Relaxed surfaces of TaC (Fm-3m)

Miller indices refer to the conventional cell with roughly a = 4.5 Å. A slab's termination, or an adsorbate's site, needn't be the most stable one. Unless it was free, the lattice is the bulk crystal's, which may come from another functional.

A (100) slab with F added as an adsorbate (C16FTa16), relaxed in r2SCAN with the first 16 atoms held:
33
Lattice="6.3104 0 0 0 6.3104 0 0 0 21.5932" pbc="T T F"
C 1.578 1.578 6.149
C 4.733 1.578 6.149
C 1.578 4.733 6.149
C 4.733 4.733 6.149
Ta 0 0 6.341
Ta 3.155 0 6.341
Ta 0 3.155 6.341
Ta 3.155 3.155 6.341
C 0 0 8.377
C 3.155 0 8.377
C 0 3.155 8.377
C 3.155 3.155 8.377
Ta 1.578 1.578 8.513
Ta 4.733 1.578 8.513
Ta 1.578 4.733 8.513
Ta 4.733 4.733 8.513
Ta 0.051 0.051 10.597
Ta 3.106 0.051 10.598
Ta 0.051 3.106 10.598
Ta 3.106 3.106 10.599
C 4.734 1.578 10.718
C 1.578 4.734 10.718
C 4.733 4.733 10.701
C 1.578 1.578 10.754
Ta 4.733 4.733 12.715
Ta 4.735 1.579 12.762
Ta 1.579 4.735 12.762
C 3.166 3.166 12.92
C 6.303 3.166 12.919
C 3.166 6.303 12.919
C 6.302 6.302 12.919
Ta 1.581 1.581 13.059
F 1.579 1.579 14.955
